Computed properties of W2AgTe4 (P3m1)

This crystal was modelled from Nb2AgTe4 (P3m1; itself a constructed crystal) by replacing Nb by W.

We optimised the atoms and lattice with plane-wave r2SCAN+rVV10 in VASP, keeping the symmetry.

Computing times, on virtual CPUs of a shared Intel Xeon server
Method | k-points | One run
r2SCAN+rVV10 (VASP) | 12×12×3 | 3.5 min on 4 CPUs
LAK (VASP) | 12×12×3 | 16 min on 1 CPU
HSE06 (VASP) | 10×10×2 | 16 min on 16 CPUs
One run is the wall time to compute the 7-atom cell from scratch, at fixed geometry with those k-points, plus any analysis of its bands, orbitals and charges, which differs between methods. HSE06 (VASP) takes its exact exchange from every second k-point along each axis.

A machine-learned potential finds that this structure, once disturbed, distorts and gains at least 41 meV per atom. The density of states is a broadened average over interpolated bands, and can be 20% or more from the value at the Fermi level itself.

The crystal is trigonal (P3m1). Its primitive cell in extended XYZ format, in Å:
7
Lattice="3.5269 0 0 -1.7634 3.0544 0 0 0 16.0893" pbc="T T T"
W 0 0 4.161
W 0 2.036 11.296
Ag 0 0 15.897
Te 0 0 9.483
Te 0 0 13.094
Te 0 2.036 2.334
Te 0 2.036 5.966

Property | r2SCAN+rVV10
Formation energy (eV/atom) | 0.125
Volume per atom (Å³) | 24.76
Density of states at E_F (states/eV per atom) | 0.20

It has no band gap in r2SCAN+rVV10. It has none in HSE06 either.

In r2SCAN+rVV10 it is unstable against its elements.